Relaxed structures: CaFAt

In a sheet of CaFAt, one Ca atom in 8 was replaced by Na, Sb or Lu. All runs used one cell of 24 atoms, in which the atoms and the in-plane lattice relaxed.

A sheet of CaFAt, relaxed in r2SCAN:
24
Lattice="8.1304 0 0 0 8.1304 0 0 0 19.0411" pbc="T T F"
At 2.033 0 6.522
At 6.098 0 6.522
At 2.033 4.065 6.522
At 6.098 4.065 6.522
Ca 0 2.033 8.297
Ca 4.065 2.033 8.297
Ca 0 6.098 8.297
Ca 4.065 6.098 8.297
F 0 0 9.521
F 4.065 0 9.521
F 2.033 2.033 9.521
F 6.098 2.033 9.521
F 0 4.065 9.521
F 4.065 4.065 9.521
F 2.033 6.098 9.521
F 6.098 6.098 9.521
Ca 2.033 0 10.744
Ca 6.098 0 10.744
Ca 2.033 4.065 10.744
Ca 6.098 4.065 10.744
At 0 2.033 12.519
At 4.065 2.033 12.519
At 0 6.098 12.519
At 4.065 6.098 12.519

A sheet of CaFAt, relaxed in PBEsol:
24
Lattice="8.0368 0 0 0 8.0368 0 0 0 19.0411" pbc="T T F"
At 2.009 0 6.53
At 6.028 0 6.53
At 2.009 4.018 6.53
At 6.028 4.018 6.53
Ca 0 2.009 8.295
Ca 4.018 2.009 8.295
Ca 0 6.028 8.295
Ca 4.018 6.028 8.295
F 0 0 9.521
F 4.018 0 9.521
F 2.009 2.009 9.521
F 6.028 2.009 9.521
F 0 4.018 9.521
F 4.018 4.018 9.521
F 2.009 6.028 9.521
F 6.028 6.028 9.521
Ca 2.009 0 10.746
Ca 6.028 0 10.746
Ca 2.009 4.018 10.746
Ca 6.028 4.018 10.746
At 0 2.009 12.511
At 4.018 2.009 12.511
At 0 6.028 12.511
At 4.018 6.028 12.511

A sheet of CaFAt, relaxed in r2SCAN+rVV10:
24
Lattice="8.0845 0 0 0 8.0845 0 0 0 19.0411" pbc="T T F"
At 2.021 0 6.532
At 6.063 0 6.532
At 2.021 4.042 6.532
At 6.063 4.042 6.532
Ca 0 2.021 8.298
Ca 4.042 2.021 8.298
Ca 0 6.063 8.298
Ca 4.042 6.063 8.298
F 0 0 9.521
F 4.042 0 9.521
F 2.021 2.021 9.521
F 6.063 2.021 9.521
F 0 4.042 9.521
F 4.042 4.042 9.521
F 2.021 6.063 9.521
F 6.063 6.063 9.521
Ca 2.021 0 10.743
Ca 6.063 0 10.743
Ca 2.021 4.042 10.743
Ca 6.063 4.042 10.743
At 0 2.021 12.509
At 4.042 2.021 12.509
At 0 6.063 12.509
At 4.042 6.063 12.509

A sheet of CaFAt, relaxed in HSE06:
24
Lattice="8.129 0 0 0 8.129 0 0 0 19.0411" pbc="T T F"
At 2.032 0 6.495
At 6.097 0 6.495
At 2.032 4.065 6.495
At 6.097 4.065 6.495
Ca 0 2.032 8.283
Ca 4.065 2.032 8.283
Ca 0 6.097 8.283
Ca 4.065 6.097 8.283
F 0 0 9.521
F 4.065 0 9.521
F 2.032 2.032 9.521
F 6.097 2.032 9.521
F 0 4.065 9.521
F 4.065 4.065 9.521
F 2.032 6.097 9.521
F 6.097 6.097 9.521
Ca 2.032 0 10.758
Ca 6.097 0 10.758
Ca 2.032 4.065 10.758
Ca 6.097 4.065 10.758
At 0 2.032 12.546
At 4.065 2.032 12.546
At 0 6.097 12.546
At 4.065 6.097 12.546

A sheet of CaFAt, relaxed in HISS:
24
Lattice="8.1235 0 0 0 8.1235 0 0 0 19.0411" pbc="T T F"
At 2.031 0 6.51
At 6.093 0 6.51
At 2.031 4.062 6.51
At 6.093 4.062 6.51
Ca 0 2.031 8.29
Ca 4.062 2.031 8.29
Ca 0 6.093 8.29
Ca 4.062 6.093 8.29
F 0 0 9.521
F 4.062 0 9.521
F 2.031 2.031 9.521
F 6.093 2.031 9.521
F 0 4.062 9.521
F 4.062 4.062 9.521
F 2.031 6.093 9.521
F 6.093 6.093 9.521
Ca 2.031 0 10.751
Ca 6.093 0 10.751
Ca 2.031 4.062 10.751
Ca 6.093 4.062 10.751
At 0 2.031 12.531
At 4.062 2.031 12.531
At 0 6.093 12.531
At 4.062 6.093 12.531

Na substituting for Ca in a sheet of CaFAt, 1 in 8, spin-polarized, relaxed in r2SCAN:
24
Lattice="8.0555 0 0 0 8.0555 0 0 0 19.0411" pbc="T T F"
At 6.042 0 6.433
At 2.014 4.028 6.433
At 2.014 0 6.451
At 6.042 4.028 6.492
Ca 0.019 1.995 8.324
Ca 4.009 1.995 8.324
Ca 0.019 6.061 8.324
Ca 4.009 6.061 8.324
F 4.11 0 9.476
F 7.973 0 9.476
F 6.042 2.033 9.537
F 2.014 2.096 9.476
F 4.046 4.028 9.537
F 8.037 4.028 9.537
F 2.014 5.96 9.476
F 6.042 6.023 9.537
Na 2.014 0 10.65
Ca 6.042 0 10.732
Ca 2.014 4.028 10.732
Ca 6.042 4.028 10.756
At 4.039 2.025 12.616
At 8.044 2.025 12.616
At 4.039 6.03 12.616
At 8.044 6.03 12.616

Na substituting for Ca in a sheet of CaFAt, 1 in 8, spin-polarized, relaxed in PBEsol:
24
Lattice="7.9576 0 0 0 7.9576 0 0 0 19.0411" pbc="T T F"
At 1.989 0 6.448
At 5.968 0 6.437
At 1.989 3.979 6.437
At 5.968 3.979 6.49
Ca 0.017 1.972 8.321
Ca 3.962 1.972 8.321
Ca 0.017 5.985 8.321
Ca 3.962 5.985 8.321
F 4.06 0 9.472
F 7.876 0 9.472
F 5.968 2.009 9.536
F 1.989 2.071 9.472
F 3.998 3.979 9.536
F 7.938 3.979 9.536
F 1.989 5.887 9.472
F 5.968 5.949 9.536
Na 1.989 0 10.678
Ca 5.968 0 10.735
Ca 1.989 3.979 10.735
Ca 5.968 3.979 10.763
At 3.994 2.005 12.614
At 7.942 2.005 12.614
At 3.994 5.953 12.614
At 7.942 5.953 12.614

Na substituting for Ca in a sheet of CaFAt, 1 in 8, spin-polarized, relaxed in r2SCAN+rVV10:
24
Lattice="8.0088 0 0 0 8.0088 0 0 0 19.0411" pbc="T T F"
At 6.007 0 6.449
At 2.002 4.004 6.449
At 2.002 0 6.459
At 6.007 4.004 6.502
Ca 0.019 1.984 8.323
Ca 3.986 1.984 8.323
Ca 0.019 6.025 8.323
Ca 3.986 6.025 8.323
F 4.08 0 9.48
F 7.933 0 9.48
F 6.007 2.02 9.538
F 2.002 2.078 9.48
F 4.022 4.004 9.538
F 7.991 4.004 9.538
F 2.002 5.931 9.48
F 6.007 5.989 9.538
Na 2.002 0 10.64
Ca 6.007 0 10.733
Ca 2.002 4.004 10.733
Ca 6.007 4.004 10.754
At 4.013 2.011 12.604
At 8 2.011 12.604
At 4.013 5.998 12.604
At 8 5.998 12.604

Na substituting for Ca in a sheet of CaFAt, 1 in 8, spin-polarized, relaxed in HISS:
24
Lattice="8.0389 0 0 0 8.0389 0 0 0 19.0411" pbc="T T F"
At 2.01 0 6.434
At 6.029 0 6.421
At 2.01 4.019 6.421
At 6.029 4.019 6.478
Ca 0.018 1.991 8.306
Ca 4.001 1.991 8.306
Ca 0.018 6.048 8.306
Ca 4.001 6.048 8.306
F 4.109 0 9.471
F 7.949 0 9.471
F 6.029 2.03 9.542
F 2.01 2.099 9.471
F 4.04 4.019 9.542
F 8.018 4.019 9.542
F 2.01 5.94 9.471
F 6.029 6.009 9.542
Na 2.01 0 10.647
Ca 6.029 0 10.735
Ca 2.01 4.019 10.735
Ca 6.029 4.019 10.761
At 4.033 2.023 12.648
At 8.026 2.023 12.648
At 4.033 6.016 12.648
At 8.026 6.016 12.648

Sb substituting for Ca in a sheet of CaFAt, 1 in 8, spin-polarized, relaxed in r2SCAN:
24
Lattice="8.247 0 0 0 8.247 0 0 0 19.0411" pbc="T T F"
At 2.062 0 6.437
At 6.185 0 6.432
At 2.062 4.124 6.432
At 6.185 4.124 6.644
Ca 0.078 1.984 8.249
Ca 4.046 1.984 8.249
Ca 0.078 6.263 8.249
Ca 4.046 6.263 8.249
F 4.289 0 9.401
F 8.082 0 9.401
F 2.062 2.227 9.401
F 2.062 6.02 9.401
F 6.185 2.056 9.512
F 0.006 4.124 9.512
F 4.118 4.124 9.512
F 6.185 6.191 9.512
Ca 6.185 4.124 10.406
Ca 6.185 0 10.552
Ca 2.062 4.124 10.552
Sb 2.062 0 11.981
At 4.196 2.134 12.603
At 8.174 2.134 12.603
At 4.196 6.113 12.603
At 8.174 6.113 12.603

Sb substituting for Ca in a sheet of CaFAt, 1 in 8, spin-polarized, relaxed in PBEsol:
24
Lattice="8.1369 0 0 0 8.1369 0 0 0 19.0411" pbc="T T F"
At 2.034 0 6.437
At 6.103 0 6.449
At 2.034 4.068 6.449
At 6.103 4.068 6.637
Ca 0.072 1.962 8.247
Ca 3.996 1.962 8.247
Ca 0.072 6.175 8.247
Ca 3.996 6.175 8.247
F 4.22 0 9.409
F 7.985 0 9.409
F 2.034 2.186 9.409
F 2.034 5.951 9.409
F 6.103 2.032 9.51
F 0.003 4.068 9.51
F 4.066 4.068 9.51
F 6.103 6.105 9.51
Ca 6.103 4.068 10.437
Ca 6.103 0 10.558
Ca 2.034 4.068 10.558
Sb 2.034 0 11.921
At 4.146 2.112 12.596
At 8.059 2.112 12.596
At 4.146 6.025 12.596
At 8.059 6.025 12.596

Sb substituting for Ca in a sheet of CaFAt, 1 in 8, spin-polarized, relaxed in r2SCAN+rVV10:
24
Lattice="8.194 0 0 0 8.194 0 0 0 19.0411" pbc="T T F"
At 2.048 0 6.462
At 6.145 0 6.454
At 2.048 4.097 6.454
At 6.145 4.097 6.648
Ca 0.071 1.978 8.255
Ca 4.026 1.978 8.255
Ca 0.071 6.216 8.255
Ca 4.026 6.216 8.255
F 4.252 0 9.416
F 8.039 0 9.416
F 2.048 2.203 9.416
F 2.048 5.991 9.416
F 6.145 2.046 9.509
F 0.003 4.097 9.509
F 4.094 4.097 9.509
F 6.145 6.148 9.509
Ca 6.145 4.097 10.43
Ca 6.145 0 10.563
Ca 2.048 4.097 10.563
Sb 2.048 0 11.897
At 4.168 2.119 12.576
At 8.123 2.119 12.576
At 4.168 6.075 12.576
At 8.123 6.075 12.576

Sb substituting for Ca in a sheet of CaFAt, 1 in 8, spin-polarized, relaxed in HSE06:
24
Lattice="8.2518 0 0 0 8.2518 0 0 0 19.0411" pbc="T T F"
At 2.063 0 6.395
At 6.189 0 6.393
At 2.063 4.126 6.393
At 6.189 4.126 6.623
Ca 0.083 1.98 8.222
Ca 4.043 1.98 8.222
Ca 0.083 6.272 8.222
Ca 4.043 6.272 8.222
F 4.301 0 9.377
F 8.077 0 9.377
F 2.063 2.238 9.377
F 2.063 6.014 9.377
F 6.189 2.061 9.517
F 0.002 4.126 9.517
F 4.124 4.126 9.517
F 6.189 6.191 9.517
Ca 6.189 4.126 10.406
Ca 6.189 0 10.549
Ca 2.063 4.126 10.549
Sb 2.063 0 12.121
At 4.2 2.137 12.651
At 8.178 2.137 12.651
At 4.2 6.115 12.651
At 8.178 6.115 12.651

Sb substituting for Ca in a sheet of CaFAt, 1 in 8, spin-polarized, relaxed in HISS:
24
Lattice="8.244 0 0 0 8.244 0 0 0 19.0411" pbc="T T F"
At 2.061 0 6.408
At 6.183 0 6.408
At 2.061 4.122 6.408
At 6.183 4.122 6.636
Ca 0.083 1.978 8.228
Ca 4.039 1.978 8.228
Ca 0.083 6.266 8.228
Ca 4.039 6.266 8.228
F 4.296 0 9.38
F 8.07 0 9.38
F 2.061 2.235 9.38
F 2.061 6.009 9.38
F 6.183 2.057 9.515
F 0.004 4.122 9.515
F 4.118 4.122 9.515
F 6.183 6.187 9.515
Ca 6.183 4.122 10.399
Ca 6.183 0 10.546
Ca 2.061 4.122 10.546
Sb 2.061 0 12.121
At 4.195 2.134 12.633
At 8.171 2.134 12.633
At 4.195 6.11 12.633
At 8.171 6.11 12.633

Lu substituting for Ca in a sheet of CaFAt, 1 in 8, spin-polarized, relaxed in r2SCAN:
24
Lattice="8.1325 0 0 0 8.1325 0 0 0 19.0411" pbc="T T F"
At 2.033 0 6.506
At 6.099 0 6.537
At 2.033 4.066 6.537
At 6.099 4.066 6.516
Ca 0 2.033 8.3
Ca 4.066 2.033 8.3
Ca 0 6.099 8.3
Ca 4.066 6.099 8.3
F 6.099 2.02 9.502
F 0.013 4.066 9.502
F 4.053 4.066 9.502
F 6.099 6.112 9.502
F 0.01 0 9.572
F 4.056 0 9.572
F 2.033 2.023 9.572
F 2.033 6.11 9.572
Lu 2.033 0 10.739
Ca 6.099 4.066 10.738
Ca 6.099 0 10.773
Ca 2.033 4.066 10.773
At 0.019 2.014 12.471
At 4.047 2.014 12.471
At 0.019 6.119 12.471
At 4.047 6.119 12.471

Lu substituting for Ca in a sheet of CaFAt, 1 in 8, spin-polarized, relaxed in PBEsol:
24
Lattice="8.0365 0 0 0 8.0365 0 0 0 19.0411" pbc="T T F"
At 2.009 0 6.528
At 6.027 0 6.546
At 2.009 4.018 6.546
At 6.027 4.018 6.518
Ca 4.022 2.013 8.283
Ca 8.033 2.013 8.283
Ca 4.022 6.023 8.283
Ca 8.033 6.023 8.283
F 6.027 1.989 9.503
F 0.02 4.018 9.503
F 3.998 4.018 9.503
F 6.027 6.048 9.503
F 0.047 0 9.574
F 3.971 0 9.574
F 2.009 1.962 9.574
F 2.009 6.075 9.574
Ca 6.027 4.018 10.723
Lu 2.009 0 10.769
Ca 6.027 0 10.768
Ca 2.009 4.018 10.768
At 0.034 1.975 12.473
At 3.984 1.975 12.473
At 0.034 6.061 12.473
At 3.984 6.061 12.473

Lu substituting for Ca in a sheet of CaFAt, 1 in 8, spin-polarized, relaxed in r2SCAN+rVV10:
24
Lattice="8.0856 0 0 0 8.0856 0 0 0 19.0411" pbc="T T F"
At 2.021 0 6.521
At 6.064 0 6.546
At 2.021 4.043 6.546
At 6.064 4.043 6.524
Ca 4.044 2.022 8.3
Ca 8.085 2.022 8.3
Ca 4.044 6.063 8.3
Ca 8.085 6.063 8.3
F 6.064 2.008 9.501
F 0.013 4.043 9.501
F 4.03 4.043 9.501
F 6.064 6.077 9.501
F 0.011 0 9.57
F 4.032 0 9.57
F 2.021 2.01 9.57
F 2.021 6.075 9.57
Lu 2.021 0 10.74
Ca 6.064 4.043 10.739
Ca 6.064 0 10.772
Ca 2.021 4.043 10.772
At 0.019 2.002 12.462
At 4.024 2.002 12.462
At 0.019 6.083 12.462
At 4.024 6.083 12.462

Lu substituting for Ca in a sheet of CaFAt, 1 in 8, spin-polarized, relaxed in HSE06:
24
Lattice="8.1384 0 0 0 8.1384 0 0 0 19.0411" pbc="T T F"
At 2.035 0 6.487
At 6.104 0 6.511
At 2.035 4.069 6.511
At 6.104 4.069 6.495
Ca 0 2.035 8.286
Ca 4.069 2.035 8.286
Ca 0 6.104 8.286
Ca 4.069 6.104 8.286
F 6.104 2.025 9.5
F 0.01 4.069 9.5
F 4.059 4.069 9.5
F 6.104 6.114 9.5
F 0.005 0 9.573
F 4.064 0 9.573
F 2.035 2.029 9.573
F 2.035 6.109 9.573
Lu 2.035 0 10.751
Ca 6.104 0 10.785
Ca 2.035 4.069 10.785
Ca 6.104 4.069 10.754
At 0.02 2.015 12.495
At 4.05 2.015 12.495
At 0.02 6.123 12.495
At 4.05 6.123 12.495

Lu substituting for Ca in a sheet of CaFAt, 1 in 8, spin-polarized, relaxed in HISS:
24
Lattice="8.1301 0 0 0 8.1301 0 0 0 19.0411" pbc="T T F"
At 2.033 0 6.505
At 6.098 0 6.525
At 2.033 4.065 6.525
At 6.098 4.065 6.507
Ca 0 2.033 8.293
Ca 4.065 2.033 8.293
Ca 0 6.097 8.293
Ca 4.065 6.097 8.293
F 6.098 2.024 9.503
F 0.009 4.065 9.503
F 4.056 4.065 9.503
F 6.098 6.106 9.503
F 0.003 0 9.568
F 4.063 0 9.568
F 2.033 2.03 9.568
F 2.033 6.1 9.568
Lu 2.033 0 10.749
Ca 6.098 4.065 10.749
Ca 6.098 0 10.776
Ca 2.033 4.065 10.776
At 0.019 2.013 12.481
At 4.046 2.013 12.481
At 0.019 6.117 12.481
At 4.046 6.117 12.481
